Relaxed surfaces of Ir3Ge2O10 (Cmmm)

Miller indices refer to the conventional cell with roughly a = 31.6 Å, b = 6.3 Å, c = 3.1 Å. A slab's termination, or an adsorbate's site, needn't be the most stable one. Unless it was free, the lattice is the bulk crystal's, which may come from another functional.

A (100) slab (4 Ge, 6 Ir and 20 O atoms), relaxed in RPBE:
30
Lattice="3.1096 0 0 0 6.4253 0 0 0 29.7465" pbc="T T F"
O 0 0 7.115
Ge 1.555 0 8.158
O 1.555 2.023 8.227
O 1.555 4.402 8.227
Ge 0 3.213 8.503
O 0 0 9.576
O 0 3.213 10.341
Ir 0 0 11.565
O 1.555 1.247 11.585
Ir 1.555 3.213 11.633
O 1.555 5.178 11.585
O 0 3.213 12.893
O 0 0 13.605
Ir 1.555 0 14.873
O 1.555 1.965 14.873
Ir 0 3.213 14.873
O 1.555 4.46 14.873
O 0 0 16.141
O 0 3.213 16.854
Ir 1.555 3.213 18.114
Ir 0 0 18.182
O 1.555 1.247 18.161
O 1.555 5.178 18.161
O 0 3.213 19.405
O 0 0 20.17
Ge 0 3.213 21.244
O 1.555 2.023 21.52
O 1.555 4.402 21.52
Ge 1.555 0 21.589
O 0 0 22.631

A (100) slab with O added as an adsorbate (8 Ge, 12 Ir and 41 O atoms), relaxed in RPBE with the first 34 atoms held:
61
Lattice="6.2192 0 0 0 6.4253 0 0 0 29.7465" pbc="T T F"
O 0 0 5.865
O 3.11 0 5.865
Ge 1.555 0 6.908
Ge 4.664 0 6.908
O 1.555 2.023 6.977
O 4.664 2.023 6.977
O 1.555 4.402 6.977
O 4.664 4.402 6.977
Ge 0 3.213 7.253
Ge 3.11 3.213 7.253
O 0 0 8.326
O 3.11 0 8.326
O 0 3.213 9.091
O 3.11 3.213 9.091
Ir 0 0 10.315
Ir 3.11 0 10.315
O 1.555 1.247 10.335
O 4.664 1.247 10.335
O 1.555 5.178 10.335
O 4.664 5.178 10.335
Ir 1.555 3.213 10.383
Ir 4.664 3.213 10.383
O 0 3.213 11.643
O 3.11 3.213 11.643
O 0 0 12.355
O 3.11 0 12.355
Ir 1.555 0 13.623
Ir 4.664 0 13.623
O 1.555 1.965 13.623
O 4.664 1.965 13.623
Ir 0 3.213 13.623
Ir 3.11 3.213 13.623
O 1.555 4.46 13.623
O 4.664 4.46 13.623
O 0 0 14.891
O 3.11 0 14.893
O 0 3.213 15.602
O 3.11 3.213 15.608
Ir 0 0 16.935
Ir 3.11 0 16.932
O 1.552 1.246 16.894
O 4.667 1.246 16.894
Ir 1.536 3.213 16.873
Ir 4.684 3.213 16.873
O 1.552 5.179 16.894
O 4.667 5.179 16.894
O 0 3.213 18.116
O 3.11 3.213 18.113
O 0 0 18.857
O 3.11 0 18.873
Ge 3.11 3.213 19.977
O 1.612 1.996 20.175
O 4.608 1.996 20.175
O 1.612 4.43 20.175
O 4.608 4.43 20.175
Ge 1.582 0 20.365
Ge 4.637 0 20.365
Ge 0 3.213 20.528
O 0 0 21.326
O 3.11 0 21.391
O 0 3.213 22.265

A (100) slab with O added as an adsorbate (8 Ge, 12 Ir and 41 O atoms), relaxed in RPBE with the first 34 atoms held:
61
Lattice="6.2192 0 0 0 6.4253 0 0 0 29.7465" pbc="T T F"
O 0 0 5.865
O 3.11 0 5.865
Ge 1.555 0 6.908
Ge 4.664 0 6.908
O 1.555 2.023 6.977
O 4.664 2.023 6.977
O 1.555 4.402 6.977
O 4.664 4.402 6.977
Ge 0 3.213 7.253
Ge 3.11 3.213 7.253
O 0 0 8.326
O 3.11 0 8.326
O 0 3.213 9.091
O 3.11 3.213 9.091
Ir 0 0 10.315
Ir 3.11 0 10.315
O 1.555 1.247 10.335
O 4.664 1.247 10.335
O 1.555 5.178 10.335
O 4.664 5.178 10.335
Ir 1.555 3.213 10.383
Ir 4.664 3.213 10.383
O 0 3.213 11.643
O 3.11 3.213 11.643
O 0 0 12.355
O 3.11 0 12.355
Ir 1.555 0 13.623
Ir 4.664 0 13.623
O 1.555 1.965 13.623
O 4.664 1.965 13.623
Ir 0 3.213 13.623
Ir 3.11 3.213 13.623
O 1.555 4.46 13.623
O 4.664 4.46 13.623
O 0.002 0.011 14.893
O 3.11 0.01 14.887
O 3.105 3.178 15.609
O 6.216 3.183 15.605
O 1.569 1.225 16.941
O 4.68 1.231 16.943
Ir 1.55 3.192 16.869
Ir 4.657 3.203 16.868
O 1.571 5.156 16.876
O 4.676 5.161 16.87
Ir 0.023 6.399 16.925
Ir 3.134 6.402 16.92
O 3.082 3.259 18.197
O 6.206 3.269 18.15
O 0.002 6.27 18.935
O 3.123 6.31 18.898
O 1.408 1.968 19.97
Ge 3.184 3.035 20.023
Ge 6.118 3.108 19.97
O 4.627 1.915 20.184
O 4.649 4.317 20.235
Ge 4.485 6.29 20.298
Ge 1.303 0.102 20.373
O 1.083 4.361 20.825
O 2.895 0.082 21.324
O 5.98 0.111 21.401
O 2.292 3.807 21.434

A (100) slab (8 Ge, 12 Ir and 40 O atoms), relaxed in RPBE with the first 34 atoms held:
60
Lattice="6.2192 0 0 0 6.4253 0 0 0 29.7465" pbc="T T F"
O 0 0 5.865
O 3.11 0 5.865
Ge 1.555 0 6.908
Ge 4.664 0 6.908
O 1.555 2.023 6.977
O 4.664 2.023 6.977
O 1.555 4.402 6.977
O 4.664 4.402 6.977
Ge 0 3.213 7.253
Ge 3.11 3.213 7.253
O 0 0 8.326
O 3.11 0 8.326
O 0 3.213 9.091
O 3.11 3.213 9.091
Ir 0 0 10.315
Ir 3.11 0 10.315
O 1.555 1.247 10.335
O 4.664 1.247 10.335
O 1.555 5.178 10.335
O 4.664 5.178 10.335
Ir 1.555 3.213 10.383
Ir 4.664 3.213 10.383
O 0 3.213 11.643
O 3.11 3.213 11.643
O 0 0 12.355
O 3.11 0 12.355
Ir 1.555 0 13.623
Ir 4.664 0 13.623
O 1.555 1.965 13.623
O 4.664 1.965 13.623
Ir 0 3.213 13.623
Ir 3.11 3.213 13.623
O 1.555 4.46 13.623
O 4.664 4.46 13.623
O 0 0 14.892
O 3.11 0 14.892
O 0 3.213 15.605
O 3.11 3.213 15.605
Ir 0 0 16.935
Ir 3.11 0 16.935
O 1.555 1.248 16.914
O 4.664 1.248 16.914
Ir 1.555 3.213 16.866
Ir 4.664 3.213 16.866
O 1.555 5.178 16.914
O 4.664 5.178 16.914
O 0 3.213 18.159
O 3.11 3.213 18.159
O 0 0 18.925
O 3.11 0 18.925
Ge 0 3.213 19.997
Ge 3.11 3.213 19.997
Ge 1.555 0 20.343
Ge 4.665 0 20.343
O 1.554 2.023 20.276
O 4.665 2.023 20.276
O 1.554 4.402 20.276
O 4.665 4.402 20.276
O 0 0 21.386
O 3.11 0 21.386

A (100) slab with O2H added as an adsorbate (8 Ge, 1 H, 12 Ir and 42 O atoms), relaxed in RPBE with the first 34 atoms held:
63
Lattice="6.2192 0 0 0 6.4253 0 0 0 29.7465" pbc="T T F"
O 0 0 5.865
O 3.11 0 5.865
Ge 1.555 0 6.908
Ge 4.664 0 6.908
O 1.555 2.023 6.977
O 4.664 2.023 6.977
O 1.555 4.402 6.977
O 4.664 4.402 6.977
Ge 0 3.213 7.253
Ge 3.11 3.213 7.253
O 0 0 8.326
O 3.11 0 8.326
O 0 3.213 9.091
O 3.11 3.213 9.091
Ir 0 0 10.315
Ir 3.11 0 10.315
O 1.555 1.247 10.335
O 4.664 1.247 10.335
O 1.555 5.178 10.335
O 4.664 5.178 10.335
Ir 1.555 3.213 10.383
Ir 4.664 3.213 10.383
O 0 3.213 11.643
O 3.11 3.213 11.643
O 0 0 12.355
O 3.11 0 12.355
Ir 1.555 0 13.623
Ir 4.664 0 13.623
O 1.555 1.965 13.623
O 4.664 1.965 13.623
Ir 0 3.213 13.623
Ir 3.11 3.213 13.623
O 1.555 4.46 13.623
O 4.664 4.46 13.623
O 0 6.424 14.89
O 3.11 6.424 14.886
O 0 3.217 15.612
O 3.11 3.214 15.606
Ir 3.108 0.002 16.912
Ir 6.218 0.001 16.928
O 1.551 1.249 16.898
O 4.667 1.249 16.898
Ir 1.545 3.213 16.876
Ir 4.675 3.213 16.877
O 1.552 5.178 16.904
O 4.665 5.178 16.904
O 3.11 3.203 18.12
O 0.002 3.214 18.185
O 0.001 0.007 18.902
O 3.11 0.011 18.88
Ge 3.116 3.207 19.958
O 1.604 1.999 20.187
O 4.637 2 20.187
Ge 0.003 3.222 20.189
O 1.615 4.417 20.173
O 4.609 4.424 20.151
Ge 1.601 0.007 20.282
Ge 4.647 6.424 20.289
O 0.017 6.361 21.341
O 3.123 6.424 21.356
O 6.116 3.143 22.134
H 0.171 5.068 22.32
O 0.342 4.23 22.887
